Relaxed crystal structures

ZnCrP2O7 (P-1), relaxed in r2SCAN+U:
{"group": "P-1", "cell": {"a": 5.427, "b": 6.427, "c": 7.469, "alpha": 80.75, "beta": 87.35, "gamma": 71.97}, "sites": [["Zn", "2i", 0.1729, 0.3446, 0.3558], ["Cr", "2i", 0.2185, 0.8413, 0.824], ["P", "2i", 0.2787, 0.8002, 0.3826], ["P", "2i", 0.3146, 0.3144, 0.9078], ["O", "2i", 0.1068, 0.6512, 0.4296], ["O", "2i", 0.1177, 0.0426, 0.3236], ["O", "2i", 0.1429, 0.5457, 0.8278], ["O", "2i", 0.1967, 0.136, 0.8911], ["O", "2i", 0.4044, 0.3086, 0.1004], ["O", "2i", 0.4197, 0.7226, 0.2022], ["O", "2i", 0.4706, 0.7779, 0.5294]]}

Zn4Cr3Mo(P2O7)4 (P1), relaxed in r2SCAN+U:
{"group": "P1", "cell": {"a": 7.056, "b": 9.05, "c": 9.491, "alpha": 108.12, "beta": 79.17, "gamma": 67.03}, "sites": [["Zn", "1a", 0.6554, 0.0809, 0.4367], ["Zn", "1a", 0.3489, 0.4236, 0.0647], ["Zn", "1a", 0.6589, 0.5803, 0.9356], ["Zn", "1a", 0.3482, 0.9189, 0.5585], ["Mo", "1a", 0.1583, 0.1113, 0.9419], ["Cr", "1a", 0.8424, 0.3845, 0.5609], ["Cr", "1a", 0.1592, 0.6229, 0.4428], ["Cr", "1a", 0.8429, 0.8826, 0.0576], ["P", "1a", 0.2035, 0.3515, 0.7307], ["P", "1a", 0.797, 0.1523, 0.7652], ["P", "1a", 0.6912, 0.859, 0.7653], ["P", "1a", 0.3163, 0.6366, 0.7284], ["P", "1a", 0.2029, 0.85, 0.2299], ["P", "1a", 0.8042, 0.6523, 0.2676], ["P", "1a", 0.6803, 0.3663, 0.274], ["P", "1a", 0.318, 0.142, 0.2379], ["O", "1a", 0.3492, 0.1645, 0.5986], ["O", "1a", 0.6579, 0.3348, 0.9047], ["O", "1a", 0.9627, 0.9201, 0.2389], ["O", "1a", 0.0445, 0.5847, 0.2578], ["O", "1a", 0.4665, 0.9214, 0.7464], ["O", "1a", 0.5449, 0.5686, 0.7424], ["O", "1a", 0.8735, 0.7188, 0.6131], ["O", "1a", 0.1353, 0.7721, 0.8837], ["O", "1a", 0.6882, 0.3142, 0.412], ["O", "1a", 0.3137, 0.1997, 0.1029], ["O", "1a", 0.2811, 0.4673, 0.6628], ["O", "1a", 0.7163, 0.0337, 0.8252], ["O", "1a", 0.2304, 0.3747, 0.8882], ["O", "1a", 0.7676, 0.1469, 0.6109], ["O", "1a", 0.3534, 0.6665, 0.0936], ["O", "1a", 0.6547, 0.8359, 0.4042], ["O", "1a", 0.9611, 0.42, 0.7437], ["O", "1a", 0.0409, 0.0729, 0.7454], ["O", "1a", 0.4506, 0.4402, 0.2633], ["O", "1a", 0.5494, 0.0705, 0.2467], ["O", "1a", 0.8483, 0.2206, 0.1184], ["O", "1a", 0.1391, 0.2781, 0.3934], ["O", "1a", 0.6912, 0.8098, 0.9059], ["O", "1a", 0.3121, 0.6942, 0.5929], ["O", "1a", 0.2829, 0.972, 0.175], ["O", "1a", 0.7305, 0.5288, 0.3248], ["O", "1a", 0.2224, 0.861, 0.388], ["O", "1a", 0.78, 0.6413, 0.1107]]}

BiZn4Cr3(P2O7)4 (P1), relaxed in r2SCAN+U:
{"group": "P1", "cell": {"a": 7.112, "b": 9.135, "c": 9.609, "alpha": 109.52, "beta": 80.38, "gamma": 66.4}, "sites": [["Zn", "1a", 0.6554, 0.0809, 0.4367], ["Zn", "1a", 0.3528, 0.4595, 0.0602], ["Zn", "1a", 0.6597, 0.6059, 0.93], ["Zn", "1a", 0.3471, 0.9348, 0.554], ["Bi", "1a", 0.1368, 0.1422, 0.9548], ["Cr", "1a", 0.8411, 0.4173, 0.5618], ["Cr", "1a", 0.1545, 0.6454, 0.4406], ["Cr", "1a", 0.8374, 0.91, 0.0565], ["P", "1a", 0.2091, 0.3713, 0.7258], ["P", "1a", 0.7917, 0.1742, 0.7561], ["P", "1a", 0.6904, 0.881, 0.7581], ["P", "1a", 0.3136, 0.6528, 0.7246], ["P", "1a", 0.1987, 0.8787, 0.2315], ["P", "1a", 0.8158, 0.663, 0.2497], ["P", "1a", 0.6748, 0.384, 0.2674], ["P", "1a", 0.317, 0.1716, 0.249], ["O", "1a", 0.3459, 0.1793, 0.5968], ["O", "1a", 0.6643, 0.3572, 0.8996], ["O", "1a", 0.961, 0.9418, 0.2385], ["O", "1a", 0.0507, 0.6088, 0.2475], ["O", "1a", 0.4723, 0.9361, 0.7311], ["O", "1a", 0.5403, 0.5922, 0.7425], ["O", "1a", 0.8781, 0.7338, 0.6106], ["O", "1a", 0.1279, 0.7833, 0.8781], ["O", "1a", 0.6867, 0.3559, 0.4124], ["O", "1a", 0.3253, 0.2261, 0.1157], ["O", "1a", 0.2925, 0.4769, 0.6522], ["O", "1a", 0.7097, 0.0588, 0.814], ["O", "1a", 0.246, 0.399, 0.8801], ["O", "1a", 0.752, 0.1748, 0.607], ["O", "1a", 0.3569, 0.6971, 0.091], ["O", "1a", 0.656, 0.8375, 0.3967], ["O", "1a", 0.9651, 0.4453, 0.7431], ["O", "1a", 0.0365, 0.0878, 0.729], ["O", "1a", 0.4453, 0.4806, 0.2638], ["O", "1a", 0.5467, 0.0885, 0.2581], ["O", "1a", 0.8104, 0.2114, 0.1174], ["O", "1a", 0.1387, 0.3159, 0.4021], ["O", "1a", 0.6835, 0.8426, 0.9018], ["O", "1a", 0.3063, 0.7123, 0.5932], ["O", "1a", 0.2644, 1.0106, 0.1887], ["O", "1a", 0.7813, 0.5089, 0.27], ["O", "1a", 0.219, 0.8859, 0.3869], ["O", "1a", 0.7861, 0.6693, 0.0996]]}

Zn4Cr3P8O28Se (P1), relaxed in r2SCAN+U:
{"group": "P1", "cell": {"a": 7.056, "b": 9.448, "c": 9.56, "alpha": 111.13, "beta": 81.53, "gamma": 66.04}, "sites": [["Zn", "1a", 0.6554, 0.0809, 0.4367], ["Zn", "1a", 0.3479, 0.4653, 0.0571], ["Zn", "1a", 0.6621, 0.5892, 0.9295], ["Zn", "1a", 0.3372, 0.9536, 0.5649], ["Se", "1a", 0.144, 0.1344, 0.9602], ["Cr", "1a", 0.8388, 0.4151, 0.5619], ["Cr", "1a", 0.158, 0.6422, 0.4383], ["Cr", "1a", 0.841, 0.9093, 0.0555], ["P", "1a", 0.2095, 0.3731, 0.7261], ["P", "1a", 0.7933, 0.1749, 0.7605], ["P", "1a", 0.6825, 0.8969, 0.7616], ["P", "1a", 0.3145, 0.6446, 0.7255], ["P", "1a", 0.2009, 0.8701, 0.2377], ["P", "1a", 0.8049, 0.6724, 0.2518], ["P", "1a", 0.6811, 0.3928, 0.2617], ["P", "1a", 0.3122, 0.1544, 0.2459], ["O", "1a", 0.3456, 0.1819, 0.5964], ["O", "1a", 0.6667, 0.3592, 0.9021], ["O", "1a", 0.9607, 0.9438, 0.2429], ["O", "1a", 0.0442, 0.605, 0.2482], ["O", "1a", 0.4578, 0.9472, 0.7399], ["O", "1a", 0.5436, 0.5873, 0.7452], ["O", "1a", 0.8688, 0.7568, 0.6082], ["O", "1a", 0.1314, 0.7687, 0.8823], ["O", "1a", 0.6946, 0.3585, 0.4024], ["O", "1a", 0.2911, 0.201, 0.107], ["O", "1a", 0.2989, 0.4685, 0.6486], ["O", "1a", 0.6891, 0.0769, 0.8203], ["O", "1a", 0.2413, 0.4068, 0.8832], ["O", "1a", 0.7624, 0.1725, 0.6063], ["O", "1a", 0.3541, 0.6897, 0.0957], ["O", "1a", 0.6501, 0.8522, 0.3955], ["O", "1a", 0.9638, 0.4466, 0.7421], ["O", "1a", 0.037, 0.0819, 0.7401], ["O", "1a", 0.4507, 0.4556, 0.2482], ["O", "1a", 0.5469, 0.0982, 0.25], ["O", "1a", 0.8487, 0.2277, 0.1062], ["O", "1a", 0.1354, 0.3017, 0.3992], ["O", "1a", 0.6855, 0.8569, 0.9017], ["O", "1a", 0.3081, 0.7005, 0.595], ["O", "1a", 0.2894, 0.9852, 0.1961], ["O", "1a", 0.7351, 0.5454, 0.2879], ["O", "1a", 0.2183, 0.875, 0.3946], ["O", "1a", 0.7824, 0.67, 0.0968]]}

Zn4Cr3Ti(P2O7)4 (P1), relaxed in r2SCAN+U:
{"group": "P1", "cell": {"a": 7.039, "b": 8.952, "c": 9.48, "alpha": 107.87, "beta": 78.59, "gamma": 67.41}, "sites": [["Zn", "1a", 0.6554, 0.0809, 0.4367], ["Zn", "1a", 0.3494, 0.417, 0.0655], ["Zn", "1a", 0.6563, 0.5824, 0.9388], ["Zn", "1a", 0.344, 0.9193, 0.5615], ["Ti", "1a", 0.1614, 0.1243, 0.9437], ["Cr", "1a", 0.8395, 0.3846, 0.5606], ["Cr", "1a", 0.1586, 0.6173, 0.4432], ["Cr", "1a", 0.8421, 0.8901, 0.0575], ["P", "1a", 0.1956, 0.3453, 0.7361], ["P", "1a", 0.7998, 0.1505, 0.7646], ["P", "1a", 0.6895, 0.8541, 0.7647], ["P", "1a", 0.314, 0.6459, 0.738], ["P", "1a", 0.1999, 0.8491, 0.2292], ["P", "1a", 0.8034, 0.6513, 0.2693], ["P", "1a", 0.6824, 0.3604, 0.2723], ["P", "1a", 0.3162, 0.1417, 0.2358], ["O", "1a", 0.3475, 0.1666, 0.5938], ["O", "1a", 0.6495, 0.3339, 0.9041], ["O", "1a", 0.9589, 0.9191, 0.2406], ["O", "1a", 0.0442, 0.5842, 0.2586], ["O", "1a", 0.4629, 0.921, 0.7501], ["O", "1a", 0.5457, 0.5743, 0.7448], ["O", "1a", 0.8703, 0.7098, 0.6115], ["O", "1a", 0.1398, 0.7983, 0.8918], ["O", "1a", 0.6843, 0.3097, 0.4126], ["O", "1a", 0.3153, 0.2019, 0.1015], ["O", "1a", 0.2684, 0.4797, 0.6987], ["O", "1a", 0.7256, 0.025, 0.821], ["O", "1a", 0.2175, 0.3392, 0.8911], ["O", "1a", 0.7708, 0.1442, 0.6099], ["O", "1a", 0.3489, 0.6642, 0.0921], ["O", "1a", 0.6524, 0.835, 0.4068], ["O", "1a", 0.9558, 0.4179, 0.7449], ["O", "1a", 0.0409, 0.081, 0.7491], ["O", "1a", 0.4525, 0.437, 0.2629], ["O", "1a", 0.5465, 0.067, 0.2452], ["O", "1a", 0.8546, 0.2145, 0.1168], ["O", "1a", 0.1366, 0.2789, 0.3918], ["O", "1a", 0.694, 0.806, 0.9066], ["O", "1a", 0.308, 0.6894, 0.5944], ["O", "1a", 0.2765, 0.973, 0.1702], ["O", "1a", 0.7321, 0.5245, 0.3262], ["O", "1a", 0.2238, 0.8603, 0.3861], ["O", "1a", 0.7804, 0.6393, 0.112]]}

Zn4Cr3W(P2O7)4 (P1), relaxed in r2SCAN+U:
{"group": "P1", "cell": {"a": 7.046, "b": 9.112, "c": 9.493, "alpha": 108.37, "beta": 79.47, "gamma": 66.87}, "sites": [["Zn", "1a", 0.6554, 0.0809, 0.4367], ["Zn", "1a", 0.3478, 0.4274, 0.0646], ["Zn", "1a", 0.6591, 0.5794, 0.9348], ["Zn", "1a", 0.3485, 0.9195, 0.5578], ["W", "1a", 0.1577, 0.1122, 0.9406], ["Cr", "1a", 0.8426, 0.3857, 0.5611], ["Cr", "1a", 0.158, 0.6231, 0.4429], ["Cr", "1a", 0.8426, 0.8824, 0.0578], ["P", "1a", 0.2052, 0.3524, 0.7299], ["P", "1a", 0.7963, 0.1526, 0.765], ["P", "1a", 0.6893, 0.8618, 0.7657], ["P", "1a", 0.3158, 0.6337, 0.7275], ["P", "1a", 0.2039, 0.849, 0.2316], ["P", "1a", 0.8022, 0.6542, 0.267], ["P", "1a", 0.6797, 0.3703, 0.2737], ["P", "1a", 0.3181, 0.1406, 0.2391], ["O", "1a", 0.3492, 0.1644, 0.5997], ["O", "1a", 0.6587, 0.3348, 0.904], ["O", "1a", 0.9637, 0.9212, 0.2392], ["O", "1a", 0.0432, 0.5842, 0.2574], ["O", "1a", 0.4634, 0.9245, 0.7464], ["O", "1a", 0.545, 0.5679, 0.7425], ["O", "1a", 0.8704, 0.7219, 0.6128], ["O", "1a", 0.134, 0.7636, 0.8833], ["O", "1a", 0.6906, 0.3169, 0.4101], ["O", "1a", 0.3104, 0.1951, 0.1028], ["O", "1a", 0.2855, 0.463, 0.6572], ["O", "1a", 0.7134, 0.0361, 0.825], ["O", "1a", 0.2331, 0.3813, 0.8877], ["O", "1a", 0.7691, 0.1467, 0.61], ["O", "1a", 0.3541, 0.6663, 0.0946], ["O", "1a", 0.6541, 0.8382, 0.403], ["O", "1a", 0.9617, 0.4211, 0.7439], ["O", "1a", 0.0412, 0.0711, 0.7456], ["O", "1a", 0.4496, 0.4392, 0.262], ["O", "1a", 0.5508, 0.0739, 0.2472], ["O", "1a", 0.8502, 0.2282, 0.1177], ["O", "1a", 0.1392, 0.2776, 0.3942], ["O", "1a", 0.6891, 0.813, 0.9057], ["O", "1a", 0.31, 0.694, 0.5943], ["O", "1a", 0.2894, 0.9684, 0.1805], ["O", "1a", 0.7223, 0.5359, 0.3263], ["O", "1a", 0.221, 0.8576, 0.39], ["O", "1a", 0.7788, 0.6431, 0.1098]]}

Zn4Cr3Sb(P2O7)4 (P1), relaxed in r2SCAN+U:
{"group": "P1", "cell": {"a": 7.095, "b": 9.154, "c": 9.574, "alpha": 109.35, "beta": 80.25, "gamma": 66.46}, "sites": [["Zn", "1a", 0.6554, 0.0809, 0.4367], ["Zn", "1a", 0.3511, 0.4524, 0.0605], ["Zn", "1a", 0.6593, 0.5988, 0.9306], ["Zn", "1a", 0.3474, 0.9314, 0.5558], ["Sb", "1a", 0.1375, 0.1366, 0.9534], ["Cr", "1a", 0.8414, 0.4073, 0.5617], ["Cr", "1a", 0.156, 0.64, 0.4404], ["Cr", "1a", 0.8398, 0.9023, 0.0558], ["P", "1a", 0.2085, 0.3675, 0.7264], ["P", "1a", 0.7918, 0.1688, 0.7589], ["P", "1a", 0.6889, 0.877, 0.7597], ["P", "1a", 0.3146, 0.6467, 0.7237], ["P", "1a", 0.2008, 0.8702, 0.2317], ["P", "1a", 0.812, 0.6613, 0.2537], ["P", "1a", 0.6764, 0.3798, 0.2687], ["P", "1a", 0.317, 0.1624, 0.2466], ["O", "1a", 0.3473, 0.1756, 0.5986], ["O", "1a", 0.6641, 0.3517, 0.9011], ["O", "1a", 0.9623, 0.9364, 0.2385], ["O", "1a", 0.0487, 0.6028, 0.2495], ["O", "1a", 0.4692, 0.931, 0.7341], ["O", "1a", 0.5414, 0.5844, 0.7422], ["O", "1a", 0.8771, 0.7333, 0.6112], ["O", "1a", 0.1291, 0.7768, 0.8776], ["O", "1a", 0.6885, 0.344, 0.4109], ["O", "1a", 0.3171, 0.2182, 0.1132], ["O", "1a", 0.2905, 0.4727, 0.6506], ["O", "1a", 0.7043, 0.0563, 0.8172], ["O", "1a", 0.2439, 0.3994, 0.8816], ["O", "1a", 0.7577, 0.1681, 0.6074], ["O", "1a", 0.3566, 0.6884, 0.0919], ["O", "1a", 0.655, 0.8389, 0.3979], ["O", "1a", 0.9645, 0.4388, 0.7431], ["O", "1a", 0.0368, 0.0809, 0.7348], ["O", "1a", 0.4469, 0.4668, 0.2615], ["O", "1a", 0.5486, 0.0856, 0.2547], ["O", "1a", 0.8239, 0.2123, 0.1155], ["O", "1a", 0.1388, 0.3036, 0.4008], ["O", "1a", 0.6847, 0.8362, 0.9026], ["O", "1a", 0.3102, 0.7055, 0.5914], ["O", "1a", 0.274, 0.9971, 0.1868], ["O", "1a", 0.7645, 0.5175, 0.2858], ["O", "1a", 0.2197, 0.8774, 0.3881], ["O", "1a", 0.7843, 0.6622, 0.1012]]}

Zn4Cr3Sb(P2O7)4 (P1), relaxed in HSE06:
{"group": "P1", "cell": {"a": 6.944, "b": 10.245, "c": 9.811, "alpha": 114.94, "beta": 82.9, "gamma": 68.05}, "sites": [["Zn", "1a", 0.6554, 0.0809, 0.4367], ["Zn", "1a", 0.3179, 0.4929, 0.0748], ["Zn", "1a", 0.6634, 0.5666, 0.9395], ["Zn", "1a", 0.3184, 0.9895, 0.5805], ["Sb", "1a", 0.1013, 0.116, 0.9784], ["Cr", "1a", 0.8349, 0.4076, 0.5658], ["Cr", "1a", 0.1533, 0.6475, 0.4473], ["Cr", "1a", 0.8463, 0.93, 0.0582], ["P", "1a", 0.1949, 0.3726, 0.7465], ["P", "1a", 0.7652, 0.1914, 0.7536], ["P", "1a", 0.6712, 0.9228, 0.7534], ["P", "1a", 0.3128, 0.6255, 0.7395], ["P", "1a", 0.206, 0.8711, 0.2412], ["P", "1a", 0.7799, 0.7008, 0.2753], ["P", "1a", 0.667, 0.4498, 0.276], ["P", "1a", 0.313, 0.135, 0.2585], ["O", "1a", 0.3383, 0.1924, 0.6206], ["O", "1a", 0.632, 0.3648, 0.8976], ["O", "1a", 0.9687, 0.9428, 0.2407], ["O", "1a", 0.0215, 0.6261, 0.2677], ["O", "1a", 0.4588, 0.9273, 0.7243], ["O", "1a", 0.5445, 0.5805, 0.7551], ["O", "1a", 0.8687, 0.7898, 0.6105], ["O", "1a", 0.134, 0.7528, 0.8966], ["O", "1a", 0.7167, 0.3858, 0.3857], ["O", "1a", 0.2629, 0.1906, 0.1404], ["O", "1a", 0.2958, 0.4587, 0.68], ["O", "1a", 0.6447, 0.0979, 0.7835], ["O", "1a", 0.1995, 0.4111, 0.9104], ["O", "1a", 0.7599, 0.191, 0.5992], ["O", "1a", 0.3452, 0.6928, 0.1081], ["O", "1a", 0.6467, 0.88, 0.4056], ["O", "1a", 0.9538, 0.4377, 0.7501], ["O", "1a", 0.0013, 0.1079, 0.7492], ["O", "1a", 0.4394, 0.4814, 0.2585], ["O", "1a", 0.5502, 0.0968, 0.2579], ["O", "1a", 0.8409, 0.3448, 0.1108], ["O", "1a", 0.1427, 0.2502, 0.4196], ["O", "1a", 0.6843, 0.9229, 0.9057], ["O", "1a", 0.3014, 0.6611, 0.6067], ["O", "1a", 0.3187, 0.9602, 0.1877], ["O", "1a", 0.6659, 0.6215, 0.3451], ["O", "1a", 0.2136, 0.8956, 0.4022], ["O", "1a", 0.762, 0.6714, 0.1154]]}

Zn4Cr3P8O28Te (P1), relaxed in r2SCAN+U:
{"group": "P1", "cell": {"a": 7.07, "b": 9.691, "c": 9.729, "alpha": 113.26, "beta": 83.03, "gamma": 66.07}, "sites": [["Zn", "1a", 0.6554, 0.0809, 0.4367], ["Zn", "1a", 0.3418, 0.4795, 0.0632], ["Zn", "1a", 0.6619, 0.5841, 0.9308], ["Zn", "1a", 0.3349, 0.9686, 0.5604], ["Te", "1a", 0.1414, 0.1324, 0.9548], ["Cr", "1a", 0.833, 0.4286, 0.5683], ["Cr", "1a", 0.1513, 0.6504, 0.442], ["Cr", "1a", 0.8372, 0.9202, 0.0583], ["P", "1a", 0.2082, 0.379, 0.7309], ["P", "1a", 0.7873, 0.1809, 0.7528], ["P", "1a", 0.6805, 0.9051, 0.7542], ["P", "1a", 0.3082, 0.6445, 0.7323], ["P", "1a", 0.2026, 0.8757, 0.2385], ["P", "1a", 0.8025, 0.6793, 0.2493], ["P", "1a", 0.6702, 0.4099, 0.2646], ["P", "1a", 0.311, 0.1578, 0.2577], ["O", "1a", 0.3446, 0.187, 0.6042], ["O", "1a", 0.667, 0.3614, 0.8994], ["O", "1a", 0.964, 0.9483, 0.2418], ["O", "1a", 0.0396, 0.6152, 0.2496], ["O", "1a", 0.4587, 0.9427, 0.7282], ["O", "1a", 0.5381, 0.5945, 0.7519], ["O", "1a", 0.8655, 0.7591, 0.6044], ["O", "1a", 0.1277, 0.7613, 0.8892], ["O", "1a", 0.6865, 0.3884, 0.4074], ["O", "1a", 0.2863, 0.2079, 0.1278], ["O", "1a", 0.3024, 0.4651, 0.6523], ["O", "1a", 0.6774, 0.0854, 0.8004], ["O", "1a", 0.2392, 0.4179, 0.888], ["O", "1a", 0.7589, 0.1841, 0.6022], ["O", "1a", 0.3555, 0.6942, 0.0982], ["O", "1a", 0.6492, 0.8585, 0.3942], ["O", "1a", 0.9629, 0.4518, 0.7462], ["O", "1a", 0.0306, 0.0821, 0.7313], ["O", "1a", 0.4378, 0.4762, 0.2546], ["O", "1a", 0.5469, 0.1029, 0.2607], ["O", "1a", 0.8233, 0.2401, 0.1117], ["O", "1a", 0.1356, 0.297, 0.4132], ["O", "1a", 0.6813, 0.8844, 0.8999], ["O", "1a", 0.2908, 0.7013, 0.608], ["O", "1a", 0.2961, 0.9852, 0.1998], ["O", "1a", 0.7339, 0.5529, 0.2772], ["O", "1a", 0.2164, 0.8839, 0.3951], ["O", "1a", 0.7799, 0.6766, 0.0963]]}

Zn4Cr3V(P2O7)4 (P1), relaxed in r2SCAN+U:
{"group": "P1", "cell": {"a": 7.013, "b": 9.096, "c": 9.642, "alpha": 112.05, "beta": 81.55, "gamma": 67.12}, "sites": [["Zn", "1a", 0.6554, 0.0809, 0.4367], ["Zn", "1a", 0.3317, 0.3852, 0.0745], ["Zn", "1a", 0.6422, 0.5331, 0.9506], ["Zn", "1a", 0.3434, 0.9387, 0.5615], ["V", "1a", 0.1544, 0.0795, 0.9337], ["Cr", "1a", 0.8378, 0.3797, 0.5708], ["Cr", "1a", 0.1422, 0.5635, 0.4476], ["Cr", "1a", 0.8435, 0.9054, 0.0629], ["P", "1a", 0.1741, 0.3457, 0.7758], ["P", "1a", 0.8048, 0.1255, 0.7393], ["P", "1a", 0.6883, 0.8304, 0.7399], ["P", "1a", 0.2949, 0.6365, 0.7743], ["P", "1a", 0.2018, 0.8277, 0.2387], ["P", "1a", 0.7853, 0.6457, 0.2725], ["P", "1a", 0.6714, 0.3585, 0.2751], ["P", "1a", 0.3179, 0.115, 0.237], ["O", "1a", 0.3455, 0.1859, 0.6174], ["O", "1a", 0.6381, 0.2888, 0.8988], ["O", "1a", 0.9616, 0.9098, 0.2459], ["O", "1a", 0.0261, 0.5624, 0.2639], ["O", "1a", 0.4527, 0.8942, 0.7364], ["O", "1a", 0.5322, 0.5686, 0.7728], ["O", "1a", 0.8476, 0.6461, 0.5978], ["O", "1a", 0.1403, 0.8285, 0.9121], ["O", "1a", 0.6912, 0.3118, 0.4102], ["O", "1a", 0.303, 0.1616, 0.1022], ["O", "1a", 0.2146, 0.5143, 0.8238], ["O", "1a", 0.7559, -0.0358, 0.7053], ["O", "1a", 0.1902, 0.3023, 0.9135], ["O", "1a", 0.7811, 0.1635, 0.6007], ["O", "1a", 0.3376, 0.6324, 0.1037], ["O", "1a", 0.65, 0.8405, 0.4091], ["O", "1a", 0.9423, 0.4101, 0.766], ["O", "1a", 0.0404, 0.0582, 0.7399], ["O", "1a", 0.4388, 0.4123, 0.2653], ["O", "1a", 0.5498, 0.059, 0.2489], ["O", "1a", 0.847, 0.2145, 0.1174], ["O", "1a", 0.1415, 0.2604, 0.3952], ["O", "1a", 0.7067, 0.8436, 0.8966], ["O", "1a", 0.2747, 0.615, 0.6167], ["O", "1a", 0.3034, 0.9316, 0.1782], ["O", "1a", 0.6815, 0.5437, 0.3333], ["O", "1a", 0.2218, 0.8493, 0.3975], ["O", "1a", 0.7636, 0.6268, 0.1144]]}

ZnCrP2O7 (P-1), relaxed in HSE06:
{"group": "P-1", "cell": {"a": 5.438, "b": 6.431, "c": 7.54, "alpha": 80.91, "beta": 87.88, "gamma": 71.87}, "sites": [["Zn", "2i", 0.1713, 0.3435, 0.357], ["Cr", "2i", 0.2175, 0.842, 0.8245], ["P", "2i", 0.2805, 0.7993, 0.3843], ["P", "2i", 0.316, 0.3147, 0.9044], ["O", "2i", 0.1106, 0.6502, 0.4306], ["O", "2i", 0.1183, 0.0407, 0.3238], ["O", "2i", 0.1421, 0.5466, 0.8279], ["O", "2i", 0.1982, 0.1374, 0.8867], ["O", "2i", 0.4095, 0.3062, 0.0943], ["O", "2i", 0.4243, 0.7199, 0.2086], ["O", "2i", 0.4691, 0.7794, 0.5317]]}
